Relaxed point defects in AgSn2Sb3 (Cc)

Each is one defect in a periodic cell, named by the atoms that it adds and removes. Nearby atoms may have rearranged, and its site needn't be the most stable one. Unless it was free, the lattice is the bulk crystal's, which may come from another functional.

One interstitial H atom (Ag6HSb18Sn12), relaxed in r2SCAN+rVV10 with the lattice free:
37
Lattice="-10.4941 -0.0338 7.4491 -11.8493 6.8668 -0.1038 -11.865 -6.8939 -0.0635" pbc="T T T"
Ag -15.727 1.051 -0.064
Sn -15.796 -3.466 0.003
Sn -7.884 -3.47 0.046
Sn -19.592 -1.15 -0.044
Sn -11.645 -1.126 0.046
Sn -11.797 3.426 -0.006
Sn -3.785 -1.152 0.074
Sb -21.147 1.084 0.837
Sb -16.99 3.333 0.803
Sb -13.052 -3.484 0.861
Sb -13.19 1.112 0.918
Sb -5.353 1.096 0.904
Sb -9.082 3.389 0.907
Sb -12.979 5.819 0.873
Sb -16.977 -1.111 0.954
Sb -9.014 -1.078 0.996
Ag -24.811 -1.529 3.446
Ag -17.112 -1.187 3.633
H -25.637 0.208 3.56
Sn -17.092 -5.769 3.696
Sn -21.063 -3.446 3.713
Sn -13.082 -3.295 3.714
Ag -9.209 -1.166 3.672
Sn -20.876 1.102 3.694
Sn -17.106 3.399 3.683
Sn -12.975 1.133 3.782
Sb -18.346 -3.392 4.623
Sb -22.416 -1.114 4.642
Sb -22.224 3.466 4.574
Sb -18.52 5.707 4.608
Sb -14.568 -1.074 4.663
Sb -18.261 1.039 4.682
Sb -10.344 1.064 4.734
Sb -26.337 1.35 4.697
Sb -14.408 3.436 4.652
Ag -22.321 -5.735 7.352
Ag -18.406 1.121 7.361

One interstitial He atom (Ag12HeSb36Sn24), relaxed in r2SCAN+rVV10 with the lattice free:
73
Lattice="9.2095 -6.8759 7.4491 -0.0013 13.7534 0.0031 13.1524 -13.748 29.7827" pbc="T T T"
Ag 2.628 5.74 3.677
Sn 2.79 1.135 3.842
Sn 2.643 10.326 3.836
Sb 5.377 -3.383 4.692
Sb 5.196 5.77 4.697
Sb 5.426 1.079 4.779
Ag 9.209 -5.716 7.454
Ag 5.257 1.161 7.455
Sn 5.273 -3.441 7.555
Sn 9.227 3.432 7.556
Sn 5.454 5.756 7.573
Sb 8.005 -3.488 8.414
Sb 7.814 1.116 8.427
Sb 4.06 3.385 8.425
Sb 3.864 7.997 8.431
Sb 4.115 -1.062 8.498
Sb 8.082 5.811 8.512
Ag 7.888 5.731 11.185
Sn 7.908 -3.427 11.277
Sn 8.052 1.13 11.284
Sb 10.638 -3.374 12.138
Sb 6.498 -1.108 12.149
Sb 6.69 3.498 12.139
Sb 10.447 -7.982 12.153
Sb 6.742 -5.801 12.222
Sb 10.684 1.077 12.224
He 11.935 -1.166 14.041
Ag 10.487 1.204 14.911
Sn 10.69 -7.988 15.007
Sn 10.515 -3.464 15.02
Sn 6.731 -1.116 15.007
Sb 9.111 -5.775 15.881
Sb 9.361 -1.057 15.943
Sb 9.305 3.42 15.875
Ag 13.152 -8.02 18.621
Ag 9.201 -1.144 18.615
Sn 9.369 -5.748 18.735
Sn 13.168 -3.427 18.73
Sn 13.316 1.135 18.732
Sn 9.217 3.458 18.735
Sb 11.954 -10.251 19.582
Sb 11.757 -1.103 19.592
Sb 12.004 -5.804 19.671
Ag 15.768 -12.595 22.344
Ag 11.832 -5.722 22.345
Sn 11.849 -10.312 22.444
Sn 15.788 -3.432 22.45
Sn 11.992 -1.115 22.448
Sb 14.58 -10.36 23.306
Sb 14.387 -5.755 23.322
Sb 10.637 -3.486 23.299
Sb 10.441 1.122 23.319
Sb 10.685 -7.938 23.394
Sb 14.621 -1.06 23.395
Ag 14.464 -1.14 26.07
Sn 14.483 -10.296 26.168
Sn 14.63 -5.744 26.177
Sb 17.217 -10.253 27.025
Sb 13.067 -7.979 27.034
Sb 13.27 -3.375 27.027
Sb 17.017 -14.856 27.052
Sb 13.323 -12.672 27.114
Sb 17.267 -5.8 27.112
Ag 17.102 -5.702 29.784
Sn 17.26 -14.866 29.906
Sn 17.116 -10.319 29.885
Sn 13.308 -7.994 29.889
Sb 15.704 -12.63 30.769
Sb 15.952 -7.935 30.798
Sb 15.898 -3.482 30.757
Ag 19.716 -14.893 33.517
Sn 19.749 -10.298 33.611
Sn 19.899 -5.741 33.622

One interstitial F atom (Ag12FSb36Sn24), relaxed in r2SCAN+rVV10 with the lattice free:
73
Lattice="9.2171 -6.8847 7.4184 -0.0014 13.7589 -0.0078 13.1543 -13.7772 29.661" pbc="T T T"
Ag 2.57 5.821 3.726
Sn 2.843 1.178 3.78
Sn 2.618 10.37 3.829
Sb 5.371 -3.397 4.651
Sb 5.154 5.773 4.656
Sb 5.451 1.006 4.776
Ag 9.172 -5.748 7.391
Ag 5.259 1.155 7.441
Sn 5.285 -3.435 7.512
Sn 9.24 3.446 7.499
Sn 5.425 5.753 7.502
Sb 8.017 -3.495 8.367
Sb 7.819 1.136 8.384
Sb 4.047 3.394 8.355
Sb 3.882 7.999 8.365
Sb 4.105 -1.067 8.46
Sb 8.051 5.804 8.466
Ag 7.916 5.714 11.144
Sn 7.919 -3.44 11.234
Sn 8.032 1.138 11.24
Sb 10.468 -7.934 12.109
Sb 10.655 -3.356 12.064
Sb 6.508 -1.12 12.106
Sb 6.663 3.503 12.072
Sb 6.743 -5.82 12.157
Sb 10.654 1.125 12.207
Ag 6.585 -5.708 14.83
Sn 10.531 -3.446 14.922
Ag 10.52 1.141 14.888
Sn 10.677 -7.996 14.954
Sn 6.748 -1.124 14.963
Sb 9.13 -5.754 15.819
Sb 9.321 3.391 15.787
Sb 9.38 -1.081 15.911
Ag 13.175 -8.07 18.551
Sn 13.15 -3.439 18.634
Ag 9.153 -1.274 18.581
Sn 13.319 1.116 18.637
Sn 9.212 3.43 18.647
Sn 9.324 -5.708 18.681
Sb 11.951 -10.282 19.505
Sb 11.992 -5.838 19.523
Sb 11.744 -1.111 19.487
Ag 11.89 -5.764 22.196
Sn 12.039 -1.104 22.335
Sn 11.857 -10.322 22.37
Sn 15.803 -3.438 22.353
Sb 10.747 -3.503 23.139
Sb 14.595 -10.374 23.221
Sb 14.413 -5.768 23.227
Sb 10.444 1.107 23.201
Sb 10.681 -7.932 23.272
Sb 14.665 -1.048 23.3
Ag 14.456 -1.212 25.975
Sn 14.545 -10.33 26.088
Sn 14.613 -5.734 26.089
Sb 17.026 -14.886 26.915
Sb 13.092 -8.019 26.897
Sb 13.178 -3.405 26.896
Sb 13.322 -12.709 26.965
Sb 17.274 -5.858 26.957
Sb 17.194 -10.306 27.125
Ag 17.113 -5.718 29.625
Sn 17.253 -14.91 29.765
Sn 13.288 -8.004 29.753
Sn 17.141 -10.342 30.144
Sb 15.658 -12.717 30.607
Sb 15.9 -3.514 30.625
Sb 15.904 -7.874 30.707
F 17.321 -10.499 32.354
Ag 19.756 -14.963 33.363
Sn 19.613 -10.373 33.391
Sn 19.89 -5.787 33.477

One interstitial Cl atom (Ag12ClSb36Sn24), relaxed in r2SCAN+rVV10 with the lattice free:
73
Lattice="-9.2242 -6.8336 -7.5217 -0.0172 -13.7176 0.0662 13.2634 13.588 30.0302" pbc="T T T"
Ag -6.549 -14.859 -3.772
Sn -6.465 -5.671 -3.715
Sn -6.538 -10.241 -3.617
Sb -3.833 -10.185 -2.705
Sb -3.905 -5.893 -2.61
Sb -4.18 -14.72 -2.338
Ag -3.892 -5.832 0.091
Sn -3.924 -10.153 0.206
Sn 0.098 -3.448 0.251
Sn -3.762 -14.696 0.448
Sb -5.045 -3.485 0.913
Sb -1.19 -10.324 1.04
Sb -1.306 -5.808 1.019
Sb -5.359 -12.452 1.095
Sb -1.05 -1.035 1.166
Sb -5.17 -7.863 1.348
Ag -1.292 -1.128 3.838
Sn -1.325 -10.239 3.903
Sn -1.12 -5.74 3.877
Sb -2.473 -3.379 4.748
Sb 1.41 -10.199 4.768
Sb -2.719 -7.916 4.826
Sb 1.524 -5.803 4.807
Sb 1.276 -1.098 4.774
Sb -2.478 -12.601 4.871
Ag 1.367 -5.764 7.486
Sn 1.4 -10.335 7.639
Sn 1.539 -1.162 7.636
Sn -2.402 -8.052 7.679
Sb -0.066 1.069 8.362
Sb 0.157 -3.538 8.464
Sb 0.243 -7.97 8.584
Sn -0.056 1.088 11.204
Ag 0.01 -8.065 11.257
Sn 0.03 -3.476 11.334
Sn 4.067 3.651 11.258
Sn 4.146 -5.528 11.429
Ag 3.836 -0.897 11.618
Sb 2.586 -7.783 12.147
Sb 2.506 1.532 12.33
Sb 2.694 -3.278 12.39
Ag 3.308 -0.202 14.32
Sn 2.841 -8.314 14.925
Sb 1.824 2.655 14.945
Ag 6.543 -5.842 15.074
Sn 6.642 3.328 15.131
Sn 2.579 -3.733 15.215
Sb 5.35 -3.582 15.971
Sb 5.22 1 16.002
Sb 5.397 5.663 16.033
Sb 1.282 -6.124 16.061
Sb 1.534 -1.272 16.07
Ag 5.211 5.625 18.711
Sn 5.136 -3.516 18.81
Sn 5.444 1.031 18.897
Sb 7.853 -3.417 19.587
Sb 7.775 5.623 19.733
Sb 3.914 -1.175 19.845
Sb 8.092 0.99 19.837
Sb 4.097 -5.886 19.893
Sb 4.177 3.409 19.906
Sn 8.169 -3.669 22.388
Ag 7.994 0.968 22.523
Ag 4.044 -5.798 22.577
Sn 8.12 5.604 22.595
Sn 4.349 -1.279 22.688
Sb 6.642 7.896 23.429
Sb 7.023 -1.333 23.586
Sb 6.873 3.216 23.556
Cl 10.366 -2.635 24.96
Ag 10.639 5.609 26.273
Sn 10.683 0.929 26.492
Sn 10.561 10.19 27.208

One interstitial O atom (Ag12OSb36Sn24), relaxed in r2SCAN+rVV10 with the lattice free:
73
Lattice="-9.263 -6.8668 -7.4827 0.0053 -13.742 0.0011 13.2884 13.7345 29.8406" pbc="T T T"
Ag -6.598 -14.895 -3.766
Sn -6.579 -10.305 -3.598
Sn -6.41 -5.722 -3.619
Sb -4.03 -14.912 -2.785
Sb -3.848 -10.281 -2.751
Sb -3.768 -5.795 -2.678
Ag -0.042 -12.583 -0.01
Ag -4.041 -5.742 -0.01
Sn -3.787 -14.905 0.075
Sn -3.977 -10.362 0.107
Sn 0.003 -7.936 0.097
Sn 0.064 -3.444 0.202
Sb -5.37 -12.694 0.96
Sb -1.244 -10.355 0.952
Sb -5.125 -7.981 1.05
Sb -1.493 -5.692 1.003
Sb -5.187 -3.493 0.953
Sb -1.167 -1.062 1.053
Ag -1.27 -1.161 3.735
Sn -1.294 -10.309 3.819
Sn -1.137 -5.759 3.848
Sb -2.46 -12.686 4.745
Sb 1.444 -10.247 4.689
Sb -2.698 -7.992 4.712
Sb -2.49 -3.387 4.694
Sb 1.288 -1.1 4.719
Sb 1.506 -5.823 4.785
Ag -2.537 -12.512 7.414
Ag 1.332 -5.795 7.463
Sn 1.359 -10.317 7.557
Sn -2.479 -8.007 7.569
Sn 1.512 -1.153 7.572
Sb 0.167 -3.536 8.41
Sb -0.02 1.098 8.428
Sb 0.155 -7.98 8.539
Ag 0.106 -8.057 11.225
Ag 4.01 -1.183 11.213
Sn 4.157 -5.785 11.299
Sn 0.057 -3.462 11.273
Sn 0.198 1.103 11.282
Sn 4.035 3.433 11.305
Sb 2.787 -3.417 12.143
Sb 2.644 -8.017 12.245
Sb 2.842 1.053 12.209
Ag 2.708 1.025 14.877
Sn 2.637 -3.531 14.998
Sn 6.7 3.426 15.042
Sn 3.032 -8.013 15.096
Sb 5.379 -3.504 15.844
Sb 1.275 -5.885 15.879
Sb 5.25 1.122 15.915
Sb 1.519 -1.139 15.963
Sb 1.815 3.315 16.001
Sb 5.66 5.855 15.988
Ag 5.359 5.71 18.649
Sn 5.302 -3.451 18.695
Sn 5.527 1.094 18.776
Sb 8.038 -3.411 19.537
Sb 3.913 -1.119 19.59
Sb 7.914 5.726 19.631
Sb 4.166 -5.827 19.676
Sb 8.168 1.024 19.707
Sb 4.253 3.475 19.719
Sn 7.547 -3.488 22.335
Ag 7.963 1.064 22.379
Sn 8.157 5.681 22.484
O 9.262 -2.925 23.19
Sb 6.635 -1.074 23.389
Sb 6.825 3.313 23.389
Sb 6.515 7.836 23.383
Ag 10.613 5.695 26.12
Sn 10.79 1.083 26.217
Sn 10.821 10.294 26.321

One interstitial N atom (Ag12NSb36Sn24), relaxed in r2SCAN+rVV10 with the lattice free:
73
Lattice="-9.1122 -6.8736 -7.2537 0.006 -13.777 0.0189 12.7255 13.7286 29.3672" pbc="T T T"
Sn -8.994 -14.848 -7.111
Ag -8.819 -19.45 -6.906
N -5.42 -5.794 -4.141
Ag -6.562 -14.965 -3.558
Sn -6.625 -10.31 -3.448
Sb -3.972 -14.875 -2.686
Sb -3.858 -10.342 -2.663
Sn -6.499 -5.788 -2.356
Ag -4.251 -5.823 -0.63
Sn -0.015 -3.478 0.099
Sn -3.751 -14.913 0.169
Sn -3.905 -10.346 0.182
Sb -1.648 -5.769 0.751
Sb -5.358 -12.673 0.949
Sb -5.118 -3.562 0.928
Sb -1.168 -10.38 1.027
Sb -5.086 -7.921 1.012
Sb -1.093 -1.053 1.02
Sn -1.382 -5.76 3.675
Ag -1.558 -1.135 3.651
Sn -1.461 -10.259 3.865
Sb 1.279 -5.866 4.573
Sb 1.235 -10.201 4.748
Sb -2.891 -7.959 4.71
Sb -2.626 -3.39 4.688
Sb -2.584 -12.672 4.759
Sb 0.953 -1.232 4.763
Ag 1.173 -5.774 7.253
Ag -2.692 -12.631 7.435
Sn 1.199 -10.234 7.582
Sn -2.58 -7.997 7.566
Sn 1.294 -1.257 7.587
Sb -0.141 1.12 8.349
Sb -0.035 -3.622 8.42
Sb 0.038 -7.873 8.54
Ag 3.693 -1.163 10.926
Sn 3.904 -5.781 11.06
Sn 3.786 3.406 11.056
Ag -0.244 -8.001 11.194
Sn -0.002 1.099 11.198
Sn -0.189 -3.496 11.258
Sb 2.387 -8.027 11.941
Sb 2.572 -3.413 11.951
Sb 2.641 1.05 12.077
Ag 2.393 1.216 14.74
Sn 2.66 -7.954 14.793
Sn 2.508 -3.465 14.814
Sn 6.36 3.409 14.811
Sb 5.223 -3.535 15.678
Sb 1.326 -1.084 15.711
Sb 4.952 1.091 15.697
Sb 1.274 3.499 15.651
Sb 1.117 -5.756 15.791
Sb 5.265 5.825 15.757
Ag 4.925 5.838 18.422
Sn 5.044 -3.504 18.539
Sn 5.169 1.112 18.548
Sb 7.773 -3.433 19.327
Sb 7.531 5.743 19.289
Sb 3.671 -1.173 19.398
Sb 3.871 3.524 19.376
Sb 7.769 1.052 19.571
Sb 3.903 -5.798 19.719
Sn 7.77 5.71 22.137
Sn 7.638 -3.43 22.171
Ag 7.618 1.159 22.248
Sb 6.402 -1.082 23.148
Sb 6.34 3.385 23.076
Sb 6.525 7.987 23.352
Ag 10.32 5.344 25.606
Sn 10.278 10.408 25.751
Sn 10.388 1.076 25.925
Sb 9.195 7.806 26.052

One interstitial B atom (Ag12BSb36Sn24), relaxed in r2SCAN+rVV10 with the lattice free:
73
Lattice="-9.2862 -6.8622 -7.5097 -0.0316 -13.7627 0.0705 13.5227 13.6323 29.7872" pbc="T T T"
Ag -6.672 -14.941 -3.783
Sn -6.668 -10.326 -3.679
Sn -6.519 -5.798 -3.716
Sb -3.928 -10.262 -2.829
Sb -3.872 -5.81 -2.792
Sb -4.146 -14.898 -2.733
Ag -3.916 -5.783 -0.111
Sn -3.858 -10.376 0.043
Sn -3.627 -14.955 0.076
Ag -0.4 -12.982 0.052
Sn -0.209 -3.101 0.087
B -1.444 -1.258 0.617
Sb -5.288 -12.733 0.782
Sb -1.087 -10.381 0.823
Sb -5.082 -3.52 0.806
Sb -1.371 -5.646 0.859
Sb -4.85 -7.991 1.121
Sb -0.711 -0.339 2.45
Sn -1.198 -10.159 3.684
Sn -1.103 -5.733 3.709
Sb -2.481 -12.603 4.357
Sb -2.461 -3.379 4.576
Sb 1.46 -10.308 4.718
Sb -2.648 -7.943 4.703
Sb 1.477 -5.845 4.747
Sb 1.346 -1.172 4.957
Ag -1.365 -1.05 5.682
Ag -2.448 -12.72 7.216
Ag 1.404 -5.811 7.424
Sn -2.48 -3.606 7.445
Sn 1.426 -10.371 7.583
Sn -2.336 -8.111 7.554
Sn 1.798 -1.218 7.748
Sb 0.11 1.015 8.349
Sb 0.259 -3.557 8.393
Sb 0.275 -7.999 8.533
Sn 4.073 -5.886 11.131
Ag 0.051 -8.112 11.2
Sn 0.117 -3.53 11.237
Sn 0.29 1.04 11.201
Sn 4.102 3.365 11.173
Ag 4.099 -1.283 11.28
Sb 2.62 -8.125 12.132
Sb 2.856 -3.51 12.105
Sb 2.931 0.999 12.129
Ag 2.855 1.05 14.809
Sn 2.965 -8.094 14.967
Sn 2.824 -3.576 14.965
Sb 1.629 3.288 15.711
Sb 1.364 -5.866 15.799
Sb 5.58 -3.676 15.794
Sb 1.685 -1.162 15.841
Sb 5.68 5.7 15.794
Sb 5.364 0.979 15.884
Ag 5.527 5.629 18.488
Sn 5.464 -3.63 18.714
Sn 5.618 1.06 18.731
Sb 4.1 -1.231 19.487
Sb 4.235 3.448 19.492
Sb 8.181 -3.514 19.61
Sb 8.03 5.671 19.591
Sb 4.214 -6.004 19.662
Sb 8.227 0.988 19.728
Sn 4.421 -1.154 22.326
Ag 8.059 1.192 22.403
Sn 8.313 5.688 22.441
Sn 8.128 -3.565 22.47
Sb 6.781 3.421 23.244
Sb 6.664 7.889 23.21
Sb 7.024 -1.138 23.338
Ag 10.833 5.587 26.028
Sn 10.896 0.968 26.15
Sn 10.817 10.209 26.074

One interstitial C atom (Ag12CSb36Sn24), relaxed in r2SCAN+rVV10 with the lattice free:
73
Lattice="-9.1092 -6.8487 -7.2879 0.0029 -13.728 0.0235 12.7185 13.6728 29.5144" pbc="T T T"
Sn -9.014 -14.796 -7.14
Ag -8.865 -19.394 -6.975
C -5.464 -5.779 -4.215
Ag -6.544 -14.961 -3.559
Sn -6.635 -10.254 -3.443
Sb -3.959 -14.85 -2.682
Sb -3.873 -10.289 -2.644
Sn -6.552 -5.797 -2.414
Ag -4.332 -5.833 -0.608
Sn -0.036 -3.471 0.107
Sn -3.774 -14.865 0.181
Sn -3.919 -10.309 0.208
Sb -1.683 -5.756 0.769
Sb -5.381 -12.628 0.986
Sb -5.136 -3.555 0.967
Sb -1.118 -1.055 1.045
Sb -1.18 -10.352 1.054
Sb -5.116 -7.905 1.078
Sn -1.381 -5.754 3.695
Ag -1.553 -1.145 3.678
Sn -1.43 -10.261 3.907
Sb 1.287 -5.86 4.576
Sb -2.617 -3.393 4.737
Sb -2.592 -12.648 4.814
Sb -2.861 -7.963 4.757
Sb 1.243 -10.163 4.889
Sb 0.907 -1.257 4.897
Ag 1.172 -5.768 7.253
Ag -2.715 -12.592 7.49
Sn -2.594 -7.971 7.622
Sn 1.169 -10.206 7.71
Sn 1.266 -1.285 7.704
Sb -0.173 1.096 8.441
Sb -0.061 -3.661 8.492
Sb 0.019 -7.821 8.611
Ag 3.711 -1.159 11.033
Sn 3.897 -5.75 11.138
Sn 3.791 3.396 11.133
Ag -0.237 -7.952 11.266
Sn -0.198 -3.52 11.33
Sn 0.008 1.081 11.281
Sb 2.384 -7.995 12.025
Sb 2.552 -3.393 12.05
Sb 2.647 1.05 12.179
Ag 2.355 1.212 14.843
Sn 2.625 -7.939 14.882
Sn 2.472 -3.444 14.919
Sn 6.338 3.375 14.898
Sb 5.192 -3.523 15.769
Sb 1.249 -1.076 15.805
Sb 4.918 1.074 15.804
Sb 1.216 3.488 15.753
Sb 5.234 5.79 15.838
Sb 1.074 -5.741 15.878
Ag 4.915 5.844 18.502
Sn 5.041 -3.492 18.629
Sn 5.17 1.108 18.66
Sb 7.773 -3.418 19.403
Sb 7.525 5.697 19.359
Sb 3.662 -1.172 19.511
Sb 3.902 3.528 19.502
Sb 7.751 1.032 19.725
Sb 3.856 -5.766 19.802
Sn 7.591 -3.436 22.245
Sn 7.71 5.689 22.199
Ag 7.561 1.145 22.401
Sb 6.305 3.382 23.223
Sb 6.366 -1.109 23.29
Sb 6.453 7.946 23.414
Ag 10.316 5.316 25.735
Sn 10.307 10.335 25.892
Sn 10.347 1.072 26.045
Sb 9.111 7.746 26.215
